Relaxed structures from a DFT study of vanadium on W's site beside an adatom of H in free-standing monolayer 2H-WSe2

They can include metastable forms and reference structures, such as a clean host or a free molecule. Learned potentials proposed many of the starting structures, and made any amorphous part.

A slab (HSe72VW35, charge +1, net moment 1 μB), relaxed in rev-vdW-DF2:
109
Lattice="19.8263 0 0 -9.9132 17.1701 0 0 0 19" pbc="T T F"
Se 0.007 1.881 7.21
Se 3.308 1.909 7.179
Se 6.61 1.906 7.173
Se 9.911 1.908 7.172
Se 13.217 1.908 7.183
Se 16.517 1.918 7.173
Se -1.648 4.767 7.179
Se 1.654 4.767 7.176
Se 4.956 4.77 7.173
Se 8.263 4.77 7.171
Se 11.564 4.768 7.172
Se 14.866 4.773 7.175
Se -3.303 7.629 7.173
Se 0 7.631 7.173
Se 3.306 7.632 7.171
Se 6.609 7.628 7.173
Se 9.912 7.631 7.174
Se 13.22 7.632 7.173
Se -4.958 10.494 7.174
Se -1.65 10.493 7.172
Se 1.653 10.491 7.173
Se 4.956 10.489 7.176
Se 8.262 10.492 7.185
Se 11.567 10.487 7.177
Se 6.601 13.342 7.167
Se 9.92 13.344 7.175
Se -6.608 13.358 7.181
Se -3.304 13.353 7.173
Se 0 13.355 7.173
Se 3.309 13.356 7.185
Se -8.279 16.233 7.211
Se -4.957 16.217 7.176
Se -1.651 16.215 7.17
Se 1.649 16.216 7.174
Se 4.943 16.214 7.166
Se 8.302 16.239 7.302
W 3.314 0.004 8.865
W 9.911 0.001 8.855
W 16.431 0.041 8.869
V 0.1 0.057 8.881
W 1.661 2.866 8.865
W 4.962 2.864 8.858
W 8.26 2.864 8.854
W 11.56 2.862 8.857
W 14.873 2.872 8.863
W 18.169 2.863 8.867
W 0.004 5.727 8.858
W 3.306 5.729 8.856
W 6.611 5.72 8.855
W 9.914 5.723 8.855
W 13.213 5.726 8.856
W 16.52 5.722 8.858
W -4.954 8.586 8.856
W -1.652 8.587 8.855
W 1.654 8.582 8.855
W 4.958 8.582 8.857
W 8.259 8.579 8.859
W 11.567 8.579 8.857
W -3.302 11.444 8.855
W 0.002 11.447 8.855
W 3.304 11.441 8.859
W 6.599 11.443 8.864
W 9.924 11.443 8.865
W 13.216 11.444 8.86
W 8.252 14.21 8.871
W -4.95 14.309 8.859
W -1.653 14.309 8.855
W 1.647 14.309 8.858
W 4.969 14.315 8.864
W 11.565 14.302 8.868
W -3.298 17.167 8.856
W 3.297 17.162 8.863
Se 8.306 16.243 10.341
Se 0.013 1.908 10.533
Se 3.317 1.914 10.546
Se 6.613 1.906 10.538
Se 9.908 1.909 10.538
Se 13.21 1.912 10.538
Se -1.649 4.777 10.542
Se 1.657 4.777 10.543
Se 4.958 4.772 10.538
Se 8.263 4.769 10.538
Se 11.563 4.769 10.539
Se 14.863 4.78 10.542
Se -3.303 7.632 10.538
Se 0 7.635 10.539
Se 3.305 7.632 10.54
Se 6.608 7.625 10.54
Se 9.913 7.627 10.54
Se 13.221 7.632 10.539
Se -4.954 10.492 10.539
Se -1.649 10.493 10.538
Se 1.65 10.489 10.539
Se 4.95 10.483 10.544
Se 8.262 10.483 10.54
Se 11.573 10.48 10.544
Se -6.599 13.353 10.544
Se -3.3 13.351 10.54
Se -0.003 13.353 10.539
Se 3.301 13.352 10.536
Se -8.253 16.227 10.534
Se -4.947 16.216 10.543
Se -1.65 16.215 10.54
Se 1.64 16.214 10.543
Se 16.511 1.934 10.56
Se 6.59 13.331 10.566
Se 9.931 13.332 10.562
Se 4.926 16.211 10.565
H 8.168 16.166 11.834

A slab (HSe72VW35), relaxed in rev-vdW-DF2:
109
Lattice="19.8263 0 0 -9.9132 17.1701 0 0 0 19" pbc="T T F"
Se 3.296 1.905 7.796
Se 6.604 1.909 7.775
Se 9.913 1.91 7.767
Se 13.222 1.909 7.775
Se 16.53 1.905 7.796
Se -1.65 4.763 7.783
Se 1.65 4.763 7.783
Se 4.954 4.767 7.775
Se 8.26 4.77 7.767
Se 11.566 4.77 7.767
Se 14.872 4.767 7.775
Se -3.305 7.63 7.768
Se 0 7.627 7.772
Se 3.304 7.63 7.768
Se 6.609 7.632 7.766
Se 9.913 7.633 7.766
Se 13.217 7.632 7.766
Se -4.958 10.495 7.766
Se -1.653 10.494 7.765
Se 1.652 10.494 7.765
Se 4.958 10.495 7.766
Se 8.263 10.498 7.772
Se 11.563 10.498 7.772
Se -6.613 13.362 7.779
Se -3.308 13.358 7.771
Se 0 13.357 7.765
Se 3.307 13.358 7.771
Se 6.613 13.362 7.779
Se 9.913 13.365 7.791
Se -4.963 16.219 7.781
Se -1.654 16.219 7.768
Se 1.654 16.219 7.768
Se 4.963 16.219 7.781
Se 0 1.869 7.863
Se -8.299 16.241 7.858
Se 8.298 16.241 7.858
W 9.913 0.001 9.448
W 8.262 2.864 9.45
W 11.564 2.864 9.45
W 6.61 5.726 9.449
W 9.913 5.725 9.447
W 13.216 5.726 9.449
W -4.957 8.587 9.447
W -1.653 8.588 9.448
W 1.653 8.588 9.448
W 4.957 8.587 9.447
W 8.261 8.585 9.448
W 11.565 8.585 9.448
W -3.304 11.447 9.448
W 0 11.448 9.445
W 3.303 11.447 9.448
W -1.651 14.31 9.448
W 1.65 14.31 9.448
V 0 0.005 9.526
W 3.323 0.005 9.482
W 6.613 0 9.456
W 13.213 0 9.456
W 16.503 0.005 9.482
W 1.668 2.878 9.486
W 4.958 2.864 9.464
W 14.868 2.864 9.464
W 18.158 2.878 9.486
W -3.307 5.73 9.456
W 0 5.727 9.462
W 3.306 5.73 9.456
W -6.606 11.445 9.453
W 6.605 11.445 9.453
W 9.913 11.447 9.46
W -4.954 14.308 9.459
W 4.953 14.308 9.459
W 8.255 14.291 9.479
W 11.571 14.291 9.479
Se 6.618 1.91 11.137
Se 9.913 1.909 11.13
Se 13.208 1.91 11.137
Se 4.963 4.779 11.137
Se 8.263 4.772 11.13
Se 11.563 4.772 11.13
Se 14.863 4.779 11.137
Se -3.307 7.64 11.132
Se 0 7.643 11.133
Se 3.306 7.64 11.132
Se 6.609 7.634 11.129
Se 9.913 7.631 11.128
Se 13.217 7.634 11.129
Se -4.953 10.491 11.131
Se -1.651 10.495 11.128
Se 1.651 10.495 11.128
Se 4.952 10.491 11.131
Se 8.258 10.487 11.134
Se 11.568 10.487 11.134
Se -6.592 13.338 11.148
Se 6.592 13.338 11.148
Se -3.297 13.351 11.132
Se 0 13.354 11.128
Se 3.297 13.351 11.132
Se -8.208 16.183 11.149
Se -4.933 16.21 11.15
Se -1.646 16.215 11.132
Se 1.646 16.215 11.132
Se 4.933 16.21 11.15
Se 8.208 16.183 11.149
H 0 0.154 11.235
Se 3.322 1.916 11.163
Se 16.504 1.916 11.163
Se 0 2.006 11.174
Se -1.662 4.799 11.152
Se 1.661 4.799 11.152
Se 9.913 13.339 11.158

A slab (HSe72VW35, charge -1, net moment 1 μB), relaxed in rev-vdW-DF2:
109
Lattice="19.8263 0 0 -9.9132 17.1701 0 0 0 19" pbc="T T F"
Se -0.003 1.906 7.238
Se 3.304 1.907 7.225
Se 6.615 1.906 7.231
Se 9.923 1.907 7.248
Se 1.649 4.783 7.225
Se 4.958 4.776 7.23
Se 8.268 4.773 7.244
Se -0.003 7.635 7.246
Se 3.305 7.64 7.24
Se 6.613 7.64 7.248
Se -3.303 13.35 7.246
Se 0.007 13.354 7.25
Se -8.264 16.214 7.237
Se -4.947 16.207 7.225
Se -1.644 16.212 7.24
Se 13.227 1.905 7.27
Se 16.519 1.884 7.288
Se -1.657 4.761 7.257
Se 11.573 4.769 7.259
Se 14.874 4.761 7.271
Se -3.306 7.628 7.258
Se 9.917 7.637 7.259
Se 13.219 7.632 7.264
Se -4.96 10.492 7.258
Se -1.652 10.493 7.251
Se 1.656 10.499 7.25
Se 4.961 10.502 7.256
Se 8.263 10.502 7.269
Se 11.561 10.501 7.27
Se -6.618 13.355 7.256
Se 3.316 13.361 7.268
Se 6.62 13.371 7.288
Se 9.892 13.364 7.287
Se 1.663 16.215 7.257
Se 4.976 16.218 7.288
Se 8.292 16.234 7.357
V 0.074 0.043 8.848
W 1.655 2.88 8.901
W 4.959 2.863 8.904
W 8.262 2.86 8.919
W 11.566 2.861 8.939
W 18.169 2.858 8.942
W -3.299 5.726 8.943
W 0.006 5.726 8.923
W 3.302 5.727 8.913
W 6.608 5.724 8.919
W 9.914 5.724 8.933
W 13.22 5.724 8.944
W -4.953 8.587 8.942
W -1.651 8.587 8.932
W 1.652 8.587 8.925
W 4.955 8.587 8.928
W 8.261 8.586 8.938
W 11.567 8.587 8.944
W -3.303 11.447 8.932
W 0.001 11.447 8.93
W 3.304 11.447 8.939
W 6.604 11.443 8.949
W -6.603 11.45 8.943
W -4.952 14.313 8.922
W -1.65 14.307 8.925
W 1.652 14.308 8.939
W 11.559 14.306 8.941
W -6.591 17.163 8.901
W -3.302 17.166 8.913
W 0 17.168 8.928
W 3.299 17.167 8.95
W 14.871 2.858 8.959
W 9.91 11.45 8.958
W 4.955 14.308 8.967
W 8.252 14.295 9.001
W 6.593 17.167 9.002
Se 0.02 1.862 10.557
Se 3.303 1.907 10.575
Se 6.602 1.907 10.591
Se 9.904 1.906 10.608
Se 13.208 1.908 10.631
Se 16.53 1.929 10.65
Se -1.636 4.768 10.616
Se 1.657 4.765 10.598
Se 4.953 4.764 10.591
Se 8.254 4.766 10.602
Se 11.561 4.769 10.619
Se 14.874 4.776 10.628
Se -3.297 7.634 10.62
Se 0.005 7.629 10.607
Se 3.302 7.625 10.602
Se 6.603 7.624 10.607
Se 9.911 7.628 10.618
Se 13.221 7.633 10.623
Se -4.95 10.498 10.62
Se -1.65 10.494 10.612
Se 1.649 10.488 10.612
Se 4.948 10.482 10.62
Se 8.257 10.484 10.63
Se 11.573 10.493 10.627
Se 3.292 13.347 10.63
Se -6.602 13.369 10.615
Se -3.304 13.359 10.606
Se -0.006 13.353 10.612
Se 9.936 13.351 10.649
Se -4.958 16.223 10.598
Se -1.659 16.217 10.602
Se 1.638 16.214 10.621
Se -8.29 16.256 10.557
Se 6.592 13.329 10.653
Se 4.926 16.214 10.653
Se 8.216 16.189 10.76
H 7.179 15.588 11.775

A slab (HSe72VW35, charge -2, net moment 2 μB), relaxed in r2SCAN+rVV10:
109
Lattice="19.7951 0 0 -9.8975 17.143 0 0 0 19" pbc="T T F"
Se -0.002 1.929 7.258
Se 3.301 1.906 7.256
Se 6.606 1.903 7.269
Se 9.906 1.905 7.28
Se 13.205 1.903 7.299
Se 16.494 1.887 7.312
Se -1.654 4.764 7.287
Se 1.65 4.782 7.257
Se 4.952 4.769 7.269
Se 8.253 4.764 7.277
Se 11.554 4.763 7.29
Se 14.851 4.757 7.3
Se -3.298 7.62 7.291
Se -0.001 7.626 7.278
Se 3.301 7.629 7.276
Se 6.603 7.625 7.28
Se 9.902 7.624 7.29
Se 13.2 7.62 7.292
Se -4.947 10.476 7.291
Se -1.648 10.477 7.283
Se 1.654 10.483 7.283
Se 4.951 10.483 7.286
Se 8.25 10.483 7.299
Se 11.545 10.481 7.3
Se -6.598 13.328 7.287
Se -3.294 13.329 7.278
Se 0.008 13.333 7.283
Se 3.311 13.34 7.295
Se 6.61 13.346 7.313
Se 9.882 13.339 7.311
Se -8.229 16.177 7.26
Se -4.931 16.18 7.258
Se -1.64 16.186 7.276
Se 1.657 16.188 7.286
Se 4.967 16.194 7.314
Se 8.277 16.206 7.389
V 0.091 0.054 8.847
W 9.9 0.001 8.943
W 1.661 2.885 8.913
W 4.949 2.857 8.922
W 8.252 2.857 8.936
W 0.008 5.721 8.938
W 3.296 5.72 8.931
W 6.601 5.718 8.936
W 9.897 5.713 8.947
W -1.644 8.575 8.948
W 1.649 8.576 8.941
W 4.951 8.573 8.943
W -3.293 11.431 8.948
W 0 11.428 8.946
W -4.939 14.288 8.938
W -1.646 14.282 8.941
W -6.569 17.139 8.913
W -3.296 17.137 8.931
W 16.473 0.009 9.007
W 11.546 2.857 8.951
W 14.852 2.854 8.968
W 18.128 2.865 8.952
W -3.294 5.719 8.956
W 13.2 5.719 8.955
W -4.946 8.572 8.954
W 8.248 8.57 8.951
W 11.553 8.571 8.955
W -6.591 11.431 8.955
W 3.302 11.431 8.951
W 6.589 11.423 8.958
W 9.898 11.434 8.967
W 1.653 14.285 8.951
W 4.949 14.285 8.974
W 8.245 14.259 9.007
W 11.545 14.265 8.952
W 3.291 17.138 8.959
Se 0.018 1.876 10.552
Se 3.296 1.903 10.573
Se 6.594 1.904 10.59
Se 9.892 1.904 10.606
Se 13.189 1.905 10.62
Se 16.504 1.928 10.643
Se -1.636 4.766 10.611
Se 1.655 4.761 10.597
Se 4.946 4.758 10.589
Se 8.243 4.758 10.601
Se 11.546 4.762 10.612
Se 14.849 4.769 10.619
Se -3.291 7.624 10.615
Se 0.006 7.62 10.606
Se 3.298 7.616 10.6
Se 6.596 7.613 10.606
Se 9.898 7.617 10.612
Se 13.201 7.621 10.619
Se -4.941 10.481 10.615
Se -1.646 10.478 10.611
Se 1.649 10.475 10.608
Se 4.941 10.466 10.615
Se 8.244 10.469 10.62
Se 11.555 10.474 10.619
Se -6.587 13.343 10.611
Se -3.295 13.338 10.606
Se -0.001 13.333 10.608
Se 3.291 13.328 10.622
Se 6.583 13.306 10.641
Se 9.922 13.326 10.643
Se -8.265 16.22 10.551
Se -4.948 16.195 10.597
Se -1.653 16.191 10.6
Se 1.638 16.188 10.615
Se 4.918 16.19 10.641
Se 8.203 16.163 10.749
H 7.189 15.577 11.744

A slab (HSe72VW35, charge -2), relaxed in rev-vdW-DF2:
109
Lattice="19.8263 0 0 -9.9132 17.1701 0 0 0 19" pbc="T T F"
Se 0.003 1.883 7.234
Se 3.304 1.908 7.22
Se 6.611 1.905 7.227
Se 9.918 1.905 7.235
Se 13.226 1.9 7.24
Se -1.652 4.762 7.232
Se 1.649 4.775 7.219
Se 4.955 4.772 7.227
Se 8.262 4.77 7.232
Se 11.571 4.769 7.237
Se 14.879 4.76 7.244
Se -3.303 7.632 7.236
Se -0.001 7.633 7.232
Se 3.303 7.636 7.231
Se 6.609 7.637 7.234
Se 9.916 7.636 7.237
Se 13.221 7.633 7.239
Se -4.955 10.494 7.235
Se -1.651 10.494 7.234
Se 1.656 10.499 7.237
Se 4.958 10.499 7.232
Se 8.259 10.504 7.24
Se 11.562 10.505 7.243
Se -6.615 13.358 7.232
Se -3.303 13.353 7.232
Se 0.008 13.355 7.237
Se 3.318 13.362 7.248
Se -8.281 16.23 7.234
Se -4.954 16.211 7.219
Se -1.649 16.213 7.231
Se 1.659 16.214 7.233
Se 16.526 1.89 7.252
Se 6.617 13.377 7.25
Se 9.9 13.367 7.252
Se 4.981 16.212 7.251
Se 8.281 16.228 7.284
V 0.014 0.009 8.846
W -1.643 2.858 8.912
W 1.653 2.871 8.895
W 4.957 2.862 8.902
W 8.261 2.86 8.909
W 11.569 2.859 8.915
W 14.871 2.853 8.925
W -3.296 5.727 8.918
W 0.001 5.724 8.909
W 3.3 5.725 8.907
W 6.607 5.724 8.909
W 9.914 5.724 8.914
W 13.223 5.723 8.918
W -4.952 8.588 8.918
W -1.651 8.587 8.915
W 1.652 8.588 8.913
W 4.953 8.589 8.913
W 8.261 8.589 8.915
W 11.568 8.589 8.917
W -3.302 11.446 8.915
W -0.001 11.446 8.916
W 3.31 11.447 8.92
W -6.601 11.451 8.918
W 6.599 11.455 8.914
W 9.906 11.452 8.925
W -8.26 14.318 8.912
W -4.955 14.31 8.909
W -1.65 14.307 8.913
W 1.655 14.313 8.921
W 4.965 14.313 8.945
W -6.6 17.166 8.895
W -3.305 17.165 8.907
W 0.002 17.165 8.913
W 3.307 17.158 8.914
W 8.246 14.322 8.962
W 6.613 17.15 8.962
Se 0.006 1.842 10.542
Se -8.315 16.254 10.542
Se 3.298 1.904 10.573
Se 6.604 1.906 10.586
Se 9.912 1.906 10.59
Se 13.217 1.897 10.599
Se 16.533 1.916 10.611
Se -1.641 4.76 10.594
Se 1.649 4.761 10.59
Se 4.953 4.766 10.586
Se 8.258 4.767 10.59
Se 11.567 4.768 10.594
Se 14.877 4.768 10.597
Se -3.299 7.633 10.6
Se 0.002 7.628 10.592
Se 3.303 7.629 10.591
Se 6.607 7.632 10.59
Se 9.913 7.634 10.594
Se 13.221 7.633 10.596
Se -4.952 10.496 10.6
Se -1.652 10.493 10.597
Se 1.653 10.493 10.595
Se 4.959 10.493 10.602
Se 8.252 10.498 10.599
Se 11.567 10.499 10.596
Se -6.611 13.369 10.593
Se -3.306 13.358 10.592
Se 0 13.355 10.596
Se 3.3 13.352 10.608
Se 6.605 13.367 10.642
Se 9.926 13.36 10.611
Se -4.966 16.217 10.59
Se -1.655 16.216 10.591
Se 1.653 16.218 10.602
Se 4.966 16.206 10.642
Se 8.205 16.184 10.705
H 7.004 15.489 11.781
